Relaxed structures from a DFT study of a 5-layer stack of BN in Ab Ca Ab Ba Ab stacking; sites lettered from the bottom, anions in capitals

They can include metastable forms, forms that only their symmetry keeps from distorting, and reference structures, such as a clean host or a free molecule. Many lattices were held, and may come from another functional.

A free-standing sheet (5 B and 5 N atoms), relaxed in r2SCAN+rVV10:
10
Lattice="2.1632 -1.2489 0 2.1632 1.2489 0 0 0 27" pbc="T T F"
N 0 0 6.956
B 1.442 0 6.958
B 0 0 10.232
N 2.884 0 10.232
N 0 0 13.493
B 1.442 0 13.494
B 0 0 16.766
N 1.442 0 16.766
N 0 0 20.053
B 1.442 0 20.05

A free-standing sheet (5 B and 5 N atoms), relaxed in rev-vdW-DF2:
10
Lattice="2.1726 -1.2544 0 2.1726 1.2544 0 0 0 27" pbc="T T F"
N 0 0 6.962
B 1.448 0 6.963
B 0 0 10.231
N 2.897 0 10.231
N 0 0 13.49
B 1.448 0 13.491
B 0 0 16.766
N 1.448 0 16.766
B 1.448 0 20.049
N 0 0 20.051

A free-standing sheet (5 B and 5 N atoms), relaxed in optB86b-vdW:
10
Lattice="2.1739 -1.2551 0 2.1739 1.2551 0 0 0 27" pbc="T T F"
N 0 0 6.987
B 1.449 0 6.988
B 0 0 10.243
N 2.899 0 10.243
N 0 0 13.49
B 1.449 0 13.491
B 0 0 16.754
N 1.449 0 16.754
N 0 0 20.025
B 1.449 0 20.024

A free-standing sheet (5 B and 5 N atoms), relaxed in LDA:
10
Lattice="2.156 -1.2447 0 2.156 1.2447 0 0 0 27" pbc="T T F"
N 0 0 7.033
B 1.437 0 7.035
B 0 0 10.256
N 2.875 0 10.256
N 0 0 13.485
B 1.437 0 13.486
B 0 0 16.739
N 1.437 0 16.739
N 0 0 19.986
B 1.437 0 19.984
